Relaxed surfaces of Dy2Cu3Ga (Cm)

Miller indices refer to the conventional cell with roughly a = 9.8 Å, b = 4.3 Å, c = 6.9 Å, beta = 131.6°. A slab's termination, or an adsorbate's site, needn't be the most stable one. Unless it was free, the lattice is the bulk crystal's, which may come from another functional.

A (20-1) slab (6 Cu, 4 Dy and 2 Ga atoms), relaxed in RPBE with the first 6 atoms held:
12
Lattice="4.3535 0 0 -2.1767 5.2724 0 0 0 23.2655" pbc="T T F"
Dy 2.177 2.361 6.506
Cu 0 4.423 6.651
Cu 0 0.192 7.252
Cu 0 2.474 8.472
Dy 2.177 0.333 9.331
Ga 2.177 3.457 9.255
Dy 0 2.662 11.426
Cu 2.177 4.811 11.491
Cu 2.177 0.557 12.323
Cu 2.177 2.868 13.529
Ga 0 3.917 14.219
Dy 0 0.735 14.252

A (20-1) slab (6 Cu, 4 Dy and 2 Ga atoms), relaxed in RPBE with the first 6 atoms held:
12
Lattice="4.3535 0 0 -2.1767 5.2724 0 0 0 23.2655" pbc="T T F"
Dy 0 0.689 6.522
Ga 0 3.867 6.534
Cu 2.177 2.829 7.23
Cu 2.177 0.505 8.437
Dy 0 2.645 9.331
Cu 2.177 4.809 9.315
Dy 2.177 0.327 11.423
Ga 2.177 3.414 11.508
Cu 0 2.424 12.357
Cu 0 0.136 13.524
Cu 0 4.384 14.125
Dy 2.177 2.32 14.282

A (20-1) slab with H added as an adsorbate (12 Cu, 8 Dy, 4 Ga and 1 H atoms), relaxed in RPBE with the first 12 atoms held:
25
Lattice="2.1767 5.2724 0 -6.5302 5.2724 0 0 0 23.2655" pbc="T T F"
Dy 0 0.689 6.522
Ga -4.353 3.867 6.534
Ga 0 3.867 6.534
Dy -2.177 5.962 6.522
Cu -2.177 2.829 7.23
Cu -4.353 8.101 7.23
Cu -4.353 5.777 8.437
Cu 0 5.777 8.437
Dy 0 2.645 9.331
Cu -2.177 4.809 9.315
Dy -2.177 7.918 9.331
Cu -4.353 10.081 9.315
Dy -4.346 5.619 11.417
Ga -2.189 3.417 11.523
Dy -0.026 5.576 11.481
Ga -4.349 8.706 11.503
Cu 0.002 2.423 12.254
Cu -2.186 7.725 12.392
Cu -0.007 0.128 13.445
Cu -2.191 5.459 13.534
Cu -4.363 4.369 14.1
Cu 0 4.461 14.246
Dy -2.04 2.314 14.305
Dy -4.495 7.631 14.296
H -0.02 3.07 15.243

A (20-1) slab with H added as an adsorbate (12 Cu, 8 Dy, 4 Ga and 1 H atoms), relaxed in RPBE with the first 12 atoms held:
25
Lattice="2.1767 5.2724 0 -6.5302 5.2724 0 0 0 23.2655" pbc="T T F"
Dy 0 0.689 6.522
Ga -4.353 3.867 6.534
Ga 0 3.867 6.534
Dy -2.177 5.962 6.522
Cu -2.177 2.829 7.23
Cu -4.353 8.101 7.23
Cu -4.353 5.777 8.437
Cu 0 5.777 8.437
Dy 0 2.645 9.331
Cu -2.177 4.809 9.315
Dy -2.177 7.918 9.331
Cu -4.353 10.081 9.315
Dy -4.353 5.586 11.428
Dy -0.019 5.617 11.405
Ga -2.163 3.41 11.483
Ga -4.385 8.699 11.532
Cu -0.019 2.351 12.376
Cu -2.2 7.752 12.367
Cu -2.287 5.416 13.533
Cu -0.083 0.13 13.635
Cu -0.118 4.351 14.041
Dy -2.26 2.334 14.258
Cu -4.42 4.442 14.287
Dy -4.365 7.62 14.295
H -3.81 9.771 15.003

A (20-1) slab with O added as an adsorbate (12 Cu, 8 Dy, 4 Ga and 1 O atoms), relaxed in RPBE with the first 12 atoms held:
25
Lattice="2.1767 5.2724 0 -6.5302 5.2724 0 0 0 23.2655" pbc="T T F"
Dy 0 0.689 6.522
Ga -4.353 3.867 6.534
Ga 0 3.867 6.534
Dy -2.177 5.962 6.522
Cu -2.177 2.829 7.23
Cu -4.353 8.101 7.23
Cu -4.353 5.777 8.437
Cu 0 5.777 8.437
Dy 0 2.645 9.331
Cu -2.177 4.809 9.315
Dy -2.177 7.918 9.331
Cu -4.353 10.081 9.315
Dy -4.335 5.644 11.393
Dy -0.051 5.613 11.483
Ga -4.347 8.713 11.526
Ga -2.204 3.437 11.571
Cu -0.002 2.412 12.191
Cu -2.193 7.704 12.38
Cu 0.013 0.091 13.337
Cu -2.223 5.438 13.502
Cu -4.376 4.33 14.031
Cu 0.007 4.592 14.189
Dy -1.881 2.309 14.442
Dy -4.668 7.565 14.426
O -0.001 2.834 15.292

A (20-1) slab with O added as an adsorbate (12 Cu, 8 Dy, 4 Ga and 1 O atoms), relaxed in RPBE with the first 12 atoms held:
25
Lattice="2.1767 5.2724 0 -6.5302 5.2724 0 0 0 23.2655" pbc="T T F"
Dy -2.177 2.361 6.506
Dy -4.353 7.633 6.506
Cu -4.353 4.423 6.651
Cu 0 4.423 6.651
Cu 0 0.192 7.252
Cu -2.177 5.464 7.252
Cu 0 2.474 8.472
Cu -2.177 7.747 8.472
Ga -2.177 3.457 9.255
Dy -4.353 5.605 9.331
Dy 0 5.605 9.331
Ga -4.353 8.73 9.255
Dy -2.219 7.919 11.437
Dy 0.054 2.727 11.501
Cu -2.179 4.822 11.481
Cu -4.341 10.131 11.479
Cu -0.004 5.942 12.144
Cu -4.348 5.83 12.388
Cu -2.219 2.935 13.455
Cu -4.309 8.097 13.626
Ga -4.354 3.963 14.21
Dy -0.293 0.546 14.367
Ga -0.033 3.505 14.435
Dy -1.915 5.933 14.356
O -0.028 5.289 15.267
